Relaxed structures: amorphous C60B20H20 at 2.406 g/cm³

A learned potential made each cell by melting and quenching, and DFT then relaxed it at 0 K.

A cell of the glass, at a fixed density (23 B, 69 C and 23 H atoms), relaxed in r2SCAN+rVV10:
115
Lattice="9.1241 0 0 0 9.1241 0 0 0 9.1241" pbc="T T T"
C 6.905 5.661 0.037
C 7.264 0.152 0.13
C 8.276 5.356 0.089
H 4.212 6.174 0.1
C 8.806 0.115 0.195
C 6.641 1.302 0.346
B 6.431 3.7 0.33
C 7.493 2.555 0.475
H 9.015 7.172 0.518
C 3.123 8.833 0.482
C 2.321 2.283 0.748
H 4.893 2.361 0.72
C 5.213 1.309 0.766
B 0.853 2.871 0.793
C 3.353 3.567 0.763
B 6.506 6.909 0.792
B 2.099 4.664 0.902
C 0.236 0.503 1.493
B 8.945 5.348 1.518
C 0.922 4.293 1.787
C 7.973 2.635 1.868
C 6.161 4.077 1.874
H 3.431 6.702 1.944
C 1.245 8.698 2.027
C 2.783 8.811 1.974
B 3.737 3.994 2.149
C 9.017 1.663 2.198
B 2.813 2.21 2.235
C 6.491 7.465 2.194
B 4.965 1.052 2.331
C 7.422 3.734 2.527
C 8.851 6.645 2.558
C 0.929 7.497 2.552
C 3.441 0.885 2.694
C 5.092 4.427 2.686
C 3.214 7.457 2.708
C 7.707 7.527 2.804
H 6.996 1.554 3.126
C 5.593 8.084 3.087
H 0.37 1.747 3.17
C 1.32 3.882 3.158
C 2.681 3.447 3.263
C 6.037 1.221 3.481
H 8.966 6.117 3.513
C 1.981 7.059 3.479
H 1.873 5.986 3.616
C 4.361 7.717 3.558
H 3.318 0.796 3.776
H 8.451 0.084 3.941
B 7.848 4.268 3.903
H 6.575 6.16 3.948
H 3.264 5.508 4.013
C 7.734 8.386 4.041
C 6.28 8.934 4.108
H 5.722 1.9 4.273
B 0.227 3.711 4.273
B 5.072 4.538 4.279
H 4.366 2.981 4.424
H 6.836 3.374 4.584
C 3.378 3.48 4.607
C 7.153 5.511 4.585
H 1.682 8.857 4.627
C 3.711 5.007 4.847
C 1.805 7.786 4.838
C 4.274 8.04 4.93
C 6.389 4.308 5.098
C 0.322 2.649 5.347
H 0.848 7.482 5.299
C 5.359 8.818 5.305
B 8.146 7.655 5.394
H 1.121 5.687 5.53
C 7.955 6.135 5.623
H 3.59 1.465 5.651
B 3.059 7.735 5.837
C 1.475 2.049 5.889
B 2.963 2.493 5.851
C 8.336 2.003 5.958
H 5.729 6.525 6.042
C 3.181 5.635 6.094
H 1.605 4.257 6.352
C 1.736 5.336 6.354
H 7.037 8.962 6.407
C 5.277 0.492 6.483
C 7.175 2.543 6.467
B 6.939 4.1 6.646
C 8.052 8.603 6.596
C 8.799 0.788 6.708
C 1.114 0.994 6.72
B 5.842 1.88 6.732
C 8.044 5.311 6.755
C 3.953 6.136 7.108
C 5.354 6.496 7.057
C 3.56 3.061 7.222
C 3.141 8.5 7.243
C 4.908 2.951 7.338
B 2.258 0.618 7.603
C 4.532 9.038 7.625
C 1.195 5.798 7.715
B 5.531 7.853 7.826
B 6.056 5.367 7.884
C 8.895 5.403 7.907
B 7.935 7.856 7.914
H 8.862 3.372 8.042
C 5.746 3.926 8.059
B 8.984 1.239 8.211
B 1.302 7.305 8.284
B 3.113 3.898 8.435
C 3.404 6.324 8.496
C 2.752 7.74 8.545
C 2.264 5.303 8.685
C 8.859 2.616 8.821
C 0.036 7.876 8.824
C 6.653 7.988 8.831
C 4.218 0.57 9.003
C 2.758 1.109 8.979

A cell of the glass, at a fixed density (23 B, 69 C and 23 H atoms), relaxed in r2SCAN+rVV10:
115
Lattice="9.1241 0 0 0 9.1241 0 0 0 9.1241" pbc="T T T"
C 1.523 1.853 0.108
B 5.395 2.274 0.052
C 8.746 3.137 0.088
C 2.181 7.071 0.195
C 2.599 8.403 0.402
C 6.412 3.473 0.457
B 6.683 0.684 0.673
C 3.91 2.271 0.793
B 3.418 3.731 0.836
C 2.057 4.609 0.764
H 5.051 7.049 0.849
H 8.934 0.419 1.083
C 6.616 2.137 1.155
C 2.305 5.988 1.168
B 5.121 8.138 1.332
C 1.396 2.226 1.436
C 5.862 4.451 1.364
C 3.662 8.845 1.406
C 4.519 4.489 1.536
C 8.499 7.151 1.503
H 0.44 7.32 1.517
B 9.019 2.856 1.673
B 8.135 5.675 1.801
C 3.494 1.192 1.89
B 1.334 3.818 1.885
C 6.382 8.82 1.94
C 6.649 5.415 2.011
C 8.824 0.368 2.173
H 1.572 8.449 2.271
C 8.88 4.436 2.433
H 3.541 8.286 2.36
C 7.866 8.3 2.425
C 2.049 1.463 2.496
C 2.659 6.125 2.521
C 6.863 2.084 2.599
B 4.025 5.372 2.626
C 1.145 0.198 2.741
B 5.848 0.965 2.733
C 8.331 1.713 2.689
H 7.96 3.893 2.684
H 4.553 2.57 3.04
H 2.629 7.085 3
C 4.433 1.476 3.057
H 6.647 3.011 3.138
C 6.204 6.107 3.1
C 1.753 3.864 3.366
H 6.801 6.922 3.416
C 2.763 4.904 3.553
C 4.968 5.963 3.736
C 1.914 2.426 3.787
C 0.422 4.596 3.835
H 0.734 6.817 3.788
H 1.123 9.11 3.814
H 0.894 2.154 3.998
C 8.367 1.613 4.168
B 7.939 8.129 4.194
H 5.692 8.702 4.179
B 4.167 4.679 4.252
C 0.781 5.973 4.486
C 4.38 7.012 4.523
B 3.972 1.411 4.626
C 4.947 8.278 4.847
C 8.183 0.348 4.885
H 6.099 2.405 4.87
C 8.346 2.629 5.046
C 8.917 3.926 4.989
B 2.264 5.634 4.967
C 2.594 2.147 5.126
C 3.116 6.897 5.108
C 7.773 6.943 5.299
C 5.12 2.346 5.359
C 3.834 9.114 5.418
C 4.49 3.768 5.486
C 2.689 8.146 5.55
C 9.033 6.235 5.724
C 3.086 3.366 5.978
C 2.106 4.529 6.134
C 6.675 6.704 6.065
C 0.733 3.942 6.178
C 8.688 4.84 6.231
B 5.551 7.668 6.151
C 8.186 0.63 6.252
B 1.7 1.613 6.311
C 8.34 2.101 6.416
C 1.587 8.274 6.442
B 5.313 1.532 6.663
B 5.269 4.481 6.686
C 4.355 0.345 6.829
C 0.613 2.614 6.906
C 0.587 7.206 6.913
H 3.243 2.966 7.007
C 6.292 5.6 6.996
C 1.672 0.332 7.19
B 7.227 2.812 7.248
B 7.46 4.525 7.198
H 3.593 0.855 7.439
C 4.814 8.169 7.419
C 2.268 5.153 7.495
C 7.968 9.008 7.503
H 4.904 3.982 7.714
H 3.994 7.518 7.734
C 6.262 1.736 7.85
C 8.607 7.79 7.836
H 3.27 5.005 7.895
B 1.602 6.467 7.92
H 5.971 6.008 7.959
C 7.046 0.587 8.328
H 5.474 8.256 8.281
C 0.724 2.759 8.394
B 1.168 4.598 8.606
B 1.93 0.451 8.684
B 8.565 5.294 8.719
C 7.629 3.928 8.785
C 8.122 6.902 9.012
H 7.033 6.99 9.032

A cell of the glass, at a fixed density (23 B, 69 C and 23 H atoms), relaxed in r2SCAN+rVV10:
115
Lattice="9.1241 0 0 0 9.1241 0 0 0 9.1241" pbc="T T T"
C 3.847 3.205 0.019
B 8.568 0.861 0.158
C 2.954 2.031 0.165
C 1.499 2.161 0.403
C 0.958 3.485 0.415
C 6.716 2.688 0.52
C 2.901 5.857 0.488
C 0.867 0.945 0.635
H 6.973 6.098 0.648
C 7.467 7.076 0.58
B 3.235 0.57 0.744
C 0.7 6.515 0.853
C 4.309 6.214 1.01
H 6.761 7.771 1.023
B 4.906 3.702 1.076
H 7.953 4.132 1.111
C 1.875 0.062 1.233
C 8.708 6.985 1.416
C 1.809 5.787 1.496
B 4.593 8.822 1.533
C 1.374 4.293 1.64
C 4.949 5.05 1.742
H 6.631 0.328 1.85
C 5.988 2.764 1.864
H 2.251 3.777 2.049
C 4.373 7.39 1.982
C 7.973 4.367 2.165
H 7.847 5.431 2.228
C 5.71 0.399 2.446
H 0.858 2.017 2.415
H 3.358 2.223 2.515
C 1.579 8.859 2.508
C 5.318 1.747 2.587
C 0.238 4.062 2.74
C 6.707 3.787 2.871
C 5.794 4.997 2.896
C 8.755 7.267 2.854
B 2.031 6.163 2.969
B 0.153 8.765 3.034
C 0.444 2.628 3.208
C 3.607 7.25 3.213
B 4.213 4.639 3.294
H 7.77 7.169 3.289
C 4.049 2.026 3.353
B 5.296 7.361 3.411
B 2.678 8.514 3.629
C 8.351 1.939 3.725
C 3.304 5.809 3.721
C 0.69 6.444 3.657
C 8.329 0.595 3.793
C 5.87 8.792 3.787
C 0.299 5.03 3.896
C 6.039 6.044 3.877
H 1.185 2.614 4.011
C 3.499 0.814 4.125
B 7.444 3.131 4.144
C 4.167 3.344 4.185
H 7.068 6.086 4.223
B 7.257 8.883 4.511
B 4.718 0.041 4.746
H 5.124 3.254 4.716
H 2.162 3.758 4.767
C 1.809 8.202 4.918
C 0.954 7.049 4.997
C 2.636 1.186 5.241
C 9.09 4.727 5.211
C 3.668 5.912 5.202
B 5.18 6.227 5.151
C 3.106 3.537 5.274
C 8.094 3.725 5.469
H 3.228 6.819 5.627
C 1.736 0.22 5.675
H 6.625 1.428 5.74
C 7.688 8.188 5.826
B 8.938 7.369 5.949
C 2.878 2.301 6.058
B 0.831 5.832 6.091
H 5.386 4.334 6.234
C 3.352 4.754 6.163
C 4.657 9.081 6.249
C 6.487 2.208 6.495
C 5.637 6.749 6.494
C 7.656 3.098 6.662
H 2.135 2.503 6.826
C 0.915 0.492 6.869
B 4.101 1.287 6.913
B 6.933 7.385 6.903
B 8.661 8.987 6.948
H 0.759 1.564 7.028
C 4.632 4.503 7.017
C 2.175 5.339 6.967
C 5.073 8.047 7.001
C 5.302 2.239 7.135
B 5.085 5.841 7.573
B 9.061 6.866 7.596
H 2.401 7.973 7.631
B 2.132 9.108 7.7
B 0.835 5.077 7.797
C 8.307 3.042 7.918
C 4.904 3.367 7.998
H 6.866 0.298 8.102
C 3.252 0.887 8.272
C 2.272 5.945 8.301
C 7.729 7.468 8.265
C 7.866 9.035 8.289
C 0.214 3.844 8.399
C 4.861 7.935 8.434
C 0.94 6.503 8.593
H 6.639 4.664 8.661
C 4.891 6.645 8.837
C 6.021 3.81 8.943
B 4.59 0.217 8.975
H 5.478 1.008 9.032
H 3.206 4.088 9.029
C 7.806 2.187 9.062

A cell of the glass, at a fixed density (23 B, 69 C and 23 H atoms), relaxed in r2SCAN+rVV10:
115
Lattice="9.1241 0 0 0 9.1241 0 0 0 9.1241" pbc="T T T"
C 1.306 3.73 0.053
C 5.279 4.878 0.196
H 3.908 2.457 0.313
H 5.933 8.235 0.257
H 2.969 0.868 0.433
C 0.275 1.534 0.438
B 1.278 8.627 0.499
C 2.832 8.915 0.538
B 2.645 4.369 0.604
C 5.037 7.769 0.699
H 2.912 6.635 0.845
C 0.802 2.744 0.912
B 5.645 6.335 0.878
B 7.733 7.71 0.904
B 6.864 1.013 0.985
C 0.33 0.464 1.408
B 5.58 4.024 1.424
C 7.085 6.381 1.475
C 7.939 0.005 1.675
H 3.3 1.947 1.691
H 7.635 3.179 1.87
C 2.809 7.017 1.859
B 5.092 0.974 1.991
H 6.234 1.584 1.954
C 7.646 5.258 2.035
C 3.192 8.506 1.985
C 4.744 8.571 2.044
C 6.924 3.942 2.2
C 2.998 4.37 2.183
C 0.985 2.59 2.348
C 4.113 2.099 2.412
C 4.366 3.626 2.355
B 1.602 6.535 2.586
C 0.933 1.025 2.712
B 8.979 5.159 2.766
C 2.966 5.83 2.83
C 2.012 3.502 2.97
H 8.734 7.3 3.14
C 7.936 0.035 3.2
B 2.437 0.268 3.165
C 0.565 3.843 3.215
C 0.324 6.514 3.348
H 5.177 5.233 3.433
C 5.021 4.151 3.611
B 5.355 8.241 3.558
C 3.415 1.572 3.694
C 6.429 3.641 3.652
C 9.047 0.611 3.764
H 6.452 2.547 3.796
C 2.417 2.582 4.049
C 6.824 8.688 4.084
C 3.281 6.185 4.305
H 6.444 0.576 4.394
H 7.227 5.366 4.607
C 2.585 8.541 4.552
C 0.374 3.608 4.718
H 2.317 4.455 4.736
B 4.621 6.968 4.707
B 4.423 0.967 4.775
C 0.773 6.463 4.829
C 4.105 8.528 4.817
C 6.959 4.351 4.924
C 1.428 2.58 4.968
C 4.366 4.053 4.968
C 2.207 7.128 5.015
H 4.04 3.049 5.146
C 3.199 4.95 5.135
C 0.134 0.637 5.22
H 2.228 0.08 5.35
B 8.104 3.454 5.411
B 0.825 4.989 5.449
C 7.369 8.181 5.431
B 8.898 7.255 5.747
C 0.951 1.558 5.83
B 5.653 4.159 5.919
C 5.357 1.445 5.979
C 5.517 6.619 6.022
H 6.172 0.727 6.096
C 8.602 8.777 6.061
C 6.817 7.165 6.209
B 4.288 7.783 6.279
C 2.735 6.918 6.434
C 2.811 5.383 6.536
H 3.058 2.632 6.573
C 5.969 2.77 6.631
C 7.483 2.686 6.702
H 8.948 6.64 6.844
C 1.367 4.885 6.91
C 5.245 5.495 7.013
B 0.841 2.123 7.224
C 4.546 1.157 7.254
B 7.752 6.683 7.409
C 3.342 2.085 7.464
B 8.337 3.902 7.496
H 1.011 5.69 7.541
C 3.842 5.437 7.609
C 4.608 8.816 7.579
C 0.853 3.666 7.726
H 5.679 8.654 7.72
B 8.777 8.912 7.698
B 3.37 6.983 7.848
H 2.474 1.548 7.875
C 7.742 1.876 7.87
C 5.446 2.272 8.021
C 7.57 5.157 7.99
H 1.127 7.133 8.029
C 6.109 5.144 8.082
C 9.039 1.298 8.195
C 4.11 2.931 8.485
C 8.127 7.75 8.521
C 0.547 7.824 8.617
C 6.644 1.752 8.781
C 3.903 4.48 8.754
C 3.89 8.154 8.798
H 7.998 5.223 8.999

A cell of the glass, at a fixed density (23 B, 69 C and 23 H atoms), relaxed in r2SCAN+rVV10:
115
Lattice="9.1241 0 0 0 9.1241 0 0 0 9.1241" pbc="T T T"
C 2.29 6.869 0.045
C 1.89 3.126 0.126
C 4.925 3.065 0.104
C 3.568 7.595 0.051
C 6.972 7.628 0.239
H 6.175 8.36 0.352
C 7.98 0.733 0.463
C 1.754 4.563 0.494
H 3.978 2.776 0.557
B 5.959 2.073 0.712
C 5.272 4.387 0.726
C 6.53 6.378 0.78
H 7.802 7.938 0.845
C 3.059 0.803 1
H 4.361 4.9 1.086
B 2.673 2.303 1.222
H 0.308 2.438 1.184
B 0.943 8.72 1.16
C 1.855 7.375 1.337
H 8.477 3.842 1.571
C 3.42 7.699 1.571
C 1.621 4.957 1.784
H 0.036 6.399 1.847
B 6.242 3.993 1.945
C 7.994 0.611 2.026
C 8.871 2.908 1.987
C 3.449 9.076 2.029
C 6.391 2.435 2.142
C 1.12 6.325 2.093
H 3.984 6.949 2.105
C 6.663 6.339 2.23
H 5.919 9.058 2.286
C 0.186 0.037 2.382
C 7.796 2.012 2.545
C 2.896 2.957 2.644
C 1.761 4.094 2.94
C 6.811 5.029 2.858
C 6.834 8.877 2.872
C 0.608 3.239 3.115
H 3.539 5.95 3.085
C 6.957 7.391 3.104
C 5.532 2.618 3.351
B 4.168 3.365 3.425
B 3.462 0.297 3.516
B 1.215 6.502 3.614
C 2.939 1.782 3.727
H 1.876 1.543 3.805
C 0.414 9.008 3.773
B 5.793 4.413 3.983
C 8.001 2.109 4.062
C 1.89 5.128 4.074
C 3.315 5.678 4.111
H 4.859 8.055 4.18
B 6.577 0.438 4.313
C 0.315 2.704 4.331
B 7.316 5.277 4.339
C 0.864 7.841 4.34
C 4.277 4.53 4.43
C 7.357 6.819 4.4
C 5.683 1.694 4.547
C 3.925 8.451 4.646
B 8.986 1.078 4.681
B 6.779 2.815 4.68
C 3.34 2.072 5.127
B 3.399 6.971 5.142
C 6.773 4.218 5.319
H 0.259 4.998 5.321
C 1.307 4.68 5.363
C 7.645 7.555 5.532
C 4.641 1.698 5.561
C 1.033 3.15 5.624
C 6.951 8.857 5.733
C 0.899 7.846 5.854
C 2.239 2.265 5.957
B 4.448 4.402 5.994
B 4.379 8.986 6.083
C 2.109 7.028 6.151
C 4.268 6.325 6.327
B 0.961 0.269 6.374
C 1.984 5.525 6.418
C 8.76 7.152 6.357
C 8.819 1.219 6.474
C 5.763 8.281 6.537
C 7.483 0.811 6.583
C 5.903 4.231 6.618
B 5.674 6.684 6.678
C 3.406 5.106 6.821
B 4.976 1.359 7.021
B 0.169 2.831 7.016
B 2.326 1.319 7.142
H 2.489 7.449 7.082
C 8.839 6.051 7.194
H 4.139 7.002 7.198
B 6.735 3.071 7.251
C 3.682 0.607 7.466
C 6.527 1.504 7.471
C 7.804 5.167 7.487
C 1.029 5.416 7.521
C 6.349 5.469 7.516
H 0.781 4.386 7.628
H 5.965 8.538 7.572
C 8.063 3.697 7.713
B 0.774 1.062 7.91
H 3.536 4.975 7.894
C 1.346 2.505 8.127
H 4.647 3.092 8.179
H 7.281 7.581 8.333
H 8.978 8.381 8.395
C 1.686 5.688 8.745
B 3.437 0.038 8.812
H 8.193 3.521 8.789
H 4.445 7.076 8.801
C 0.131 0.121 9.004
C 6.909 1.303 8.955
C 6.043 5.409 9.072

A cell of the glass, at a fixed density (23 B, 69 C and 23 H atoms), relaxed in r2SCAN+rVV10:
115
Lattice="9.1241 0 0 0 9.1241 0 0 0 9.1241" pbc="T T T"
C 4.519 0.758 0.006
H 8.338 2.143 0.152
C 5.08 3.314 0.208
H 0.604 4.641 0.472
C 6.303 4.141 0.558
B 2.525 7.815 0.644
C 8.393 8.923 0.827
B 4.85 1.949 0.935
B 3.737 4.644 0.854
B 3.864 8.804 0.903
B 0.125 7.477 1.087
C 6.882 0.266 1.187
B 6.777 7.863 1.201
C 1.954 2.858 1.371
C 6.052 5.044 1.576
C 4.742 5.429 1.612
H 1.089 0.558 1.806
H 2.51 2.016 1.817
C 2.586 4.162 1.766
C 1.543 7.555 1.769
C 0.017 0.598 1.972
C 0.566 3.023 2.007
C 8.79 2.028 2.207
C 6.598 1.001 2.431
C 5.084 1.259 2.391
C 4.276 9.058 2.37
B 0.454 4.525 2.479
C 1.905 5.05 2.546
C 4.197 6.381 2.517
B 2.6 6.475 2.523
C 6.818 7.153 2.478
C 6.918 5.67 2.562
C 7.446 2.191 2.717
B 5.236 7.513 2.878
C 8.35 5.329 2.957
C 2.088 7.905 3.163
C 3.109 8.965 3.194
H 6.703 0.364 3.31
H 4.387 5.75 3.406
B 8.768 8.877 3.353
H 6.352 5.45 3.492
C 4.865 1.97 3.608
C 7.006 3.168 3.56
C 7.751 7.665 3.559
B 8.082 4.169 3.976
C 8.587 6.42 4.012
H 0.559 6.608 4.025
C 5.675 3.047 4.066
C 2.847 0.8 4.211
C 5.503 7.747 4.356
C 3.883 1.688 4.487
H 3.52 5.79 4.543
B 1.384 8.001 4.595
C 6.796 7.983 4.649
C 0.261 0.042 4.759
B 1.496 1.014 4.849
H 2.478 3.966 4.84
H 0.709 4.623 4.938
H 3.599 8.103 4.961
C 4.983 3.654 5.087
H 8.437 2.187 5.218
C 8.857 4.248 5.304
C 4.465 7.543 5.333
H 6.237 5.548 5.352
C 1.338 2.334 5.485
B 8.33 5.75 5.489
C 3.935 6.098 5.499
C 3.93 2.648 5.596
H 6.433 1.707 5.737
C 2.511 3.243 5.669
C 9.103 2.823 5.845
B 5.188 5.027 5.784
C 7.282 8.335 5.944
C 8.566 9.046 5.949
H 2.044 5.29 6.011
C 1.769 7.355 6.014
C 2.636 6.132 6.307
H 0.772 6.998 6.317
H 2.38 3.802 6.593
B 7.934 6.903 6.615
C 6.003 1.36 6.676
C 4.879 8.072 6.683
C 6.152 8.915 6.805
C 4.611 2.052 6.934
H 2.027 1.767 7.088
B 8.681 2.102 7.19
C 5.528 4.482 7.217
H 5.033 7.158 7.247
C 2.139 8.299 7.159
B 3.658 8.813 7.174
C 8.929 0.496 7.261
B 1.358 0.431 7.613
C 3.787 1.071 7.812
C 4.848 3.299 7.795
C 2.757 6.146 7.82
H 0.245 4.844 7.889
C 6.59 4.988 7.904
B 6.673 1.826 8.044
C 8.479 7.286 8.001
C 2.343 1.489 8.154
B 6.953 6.42 8.157
C 6.61 8.743 8.218
C 2.397 7.411 8.312
C 8.208 8.763 8.348
C 7.948 2.626 8.378
H 1.316 3.292 8.471
B 3.484 3.691 8.462
C 3.201 5.148 8.613
B 7.632 4.099 8.804
C 2.179 2.782 8.899
C 8.997 5.035 8.908
C 6.214 7.464 8.936
C 8.922 6.492 9.049
H 5.132 7.32 9.026
C 6.147 0.748 9.073
